Relaxed surfaces of MgAg3 (I4/mmm)

Miller indices refer to the conventional cell with roughly a = 4.1 Å, c = 8.3 Å. A slab's termination, or an adsorbate's site, needn't be the most stable one. Unless it was free, the lattice is the bulk crystal's, which may come from another functional.

A (112) slab (21 Ag and 7 Mg atoms), relaxed in r2SCAN:
28
Lattice="5.0366 0 0 0 5.8303 0 0 0 28.6633" pbc="T T F"
Ag 1.68 0 7.25
Ag 4.203 1.448 7.244
Mg 1.674 2.915 7.166
Ag 4.203 4.382 7.244
Mg 5.034 0 9.592
Ag 2.512 1.467 9.604
Ag 5.035 2.915 9.599
Ag 2.512 4.363 9.604
Ag 3.338 0 11.956
Ag 0.823 1.457 11.963
Mg 3.347 2.915 11.969
Ag 0.823 4.373 11.963
Mg 1.662 0 14.332
Ag 4.18 1.455 14.332
Ag 1.662 2.915 14.332
Ag 4.18 4.375 14.332
Ag 5.023 0 16.707
Ag 2.501 1.457 16.7
Mg 5.014 2.915 16.694
Ag 2.501 4.373 16.7
Mg 3.327 0 19.071
Ag 0.812 1.467 19.059
Ag 3.326 2.915 19.065
Ag 0.812 4.363 19.059
Ag 1.644 0 21.413
Ag 4.158 1.448 21.419
Ag 4.158 4.382 21.419
Mg 1.65 2.915 21.497

A (001) slab (12 Ag and 4 Mg atoms), relaxed in r2SCAN with the first 8 atoms held:
16
Lattice="4.1226 0 0 0 4.1226 0 0 0 28.7753" pbc="T T F"
Ag 0 0 11.307
Mg 2.061 2.061 11.307
Ag 2.061 0 13.361
Ag 0 2.061 13.361
Mg 0 0 15.414
Ag 2.061 2.061 15.414
Ag 2.061 0 17.468
Ag 0 2.061 17.468
Mg 0 0 7.173
Ag 2.061 2.061 7.271
Ag 2.061 0 9.255
Ag 0 2.061 9.255
Ag 0 0 19.54
Mg 2.061 2.061 19.508
Ag 2.061 0 21.524
Ag 0 2.061 21.524

A (100) slab (21 Ag and 7 Mg atoms), relaxed in r2SCAN:
28
Lattice="4.1226 0 0 0 8.2144 0 0 0 26.7679" pbc="T T F"
Mg 0 0 7.205
Ag 2.061 2.092 7.281
Ag 0 4.107 7.256
Ag 2.061 6.123 7.281
Ag 2.061 0 9.227
Ag 0 2.048 9.272
Mg 2.061 4.107 9.288
Ag 0 6.167 9.272
Mg 0 0 11.324
Ag 2.061 2.043 11.32
Ag 0 4.107 11.328
Ag 2.061 6.171 11.32
Ag 2.061 0 13.384
Ag 0 2.056 13.384
Mg 2.061 4.107 13.384
Ag 0 6.158 13.384
Mg 0 0 15.444
Ag 2.061 2.043 15.448
Ag 0 4.107 15.44
Ag 2.061 6.171 15.448
Ag 2.061 0 17.541
Ag 0 2.048 17.496
Mg 2.061 4.107 17.48
Ag 0 6.167 17.496
Ag 2.061 2.092 19.487
Ag 0 4.107 19.512
Ag 2.061 6.123 19.487
Mg 0 0 19.563

A (111) slab (48 Ag and 16 Mg atoms), relaxed in r2SCAN:
64
Lattice="5.8303 0 0 0 17.4327 0 0 0 25.3891" pbc="T T F"
Mg 2.915 3.806 7.339
Ag 0 3.78 7.381
Ag 1.462 1.423 7.951
Ag 4.368 1.423 7.951
Ag 1.453 10.109 8.002
Ag 4.377 10.109 8.002
Mg 0 7.676 8.488
Mg 2.915 16.442 8.525
Ag 2.915 7.731 8.556
Ag 0 16.476 8.612
Ag 1.468 5.36 9.216
Ag 4.362 5.36 9.216
Ag 1.449 14.088 9.242
Ag 4.381 14.088 9.242
Ag 0 11.698 9.86
Mg 2.915 11.694 9.889
Mg 0 2.908 10.013
Ag 2.915 2.909 10.04
Ag 1.466 0.482 10.671
Ag 4.365 0.482 10.671
Ag 1.45 9.194 10.659
Ag 4.381 9.194 10.659
Ag 0 6.768 11.298
Mg 2.915 6.759 11.301
Mg 0 15.482 11.318
Ag 2.915 15.485 11.326
Ag 1.452 4.366 12.018
Ag 4.378 4.366 12.018
Ag 1.457 13.065 11.997
Ag 4.374 13.065 11.997
Mg 0 10.653 12.639
Ag 0 1.912 12.736
Ag 2.915 10.646 12.653
Mg 2.915 1.905 12.75
Ag 1.463 8.192 13.371
Ag 4.367 8.192 13.371
Ag 1.459 16.925 13.392
Ag 4.372 16.925 13.392
Mg 0 5.799 14.088
Ag 2.915 5.79 14.091
Ag 0 14.505 14.063
Mg 2.915 14.509 14.071
Ag 1.465 3.364 14.73
Ag 4.365 3.364 14.73
Ag 1.45 12.076 14.718
Ag 4.381 12.076 14.718
Ag 0 9.649 15.349
Mg 2.915 9.65 15.376
Mg 0 0.864 15.5
Ag 2.915 0.86 15.529
Ag 1.466 15.903 16.147
Ag 4.364 15.903 16.147
Ag 1.447 7.198 16.173
Ag 4.383 7.198 16.173
Ag 0 4.827 16.833
Ag 2.915 13.514 16.778
Mg 2.915 4.882 16.901
Mg 0 13.549 16.865
Ag 1.462 2.449 17.387
Ag 4.368 2.449 17.387
Ag 1.453 11.135 17.439
Ag 4.377 11.135 17.439
Mg 0 8.752 18.05
Ag 2.915 8.778 18.008
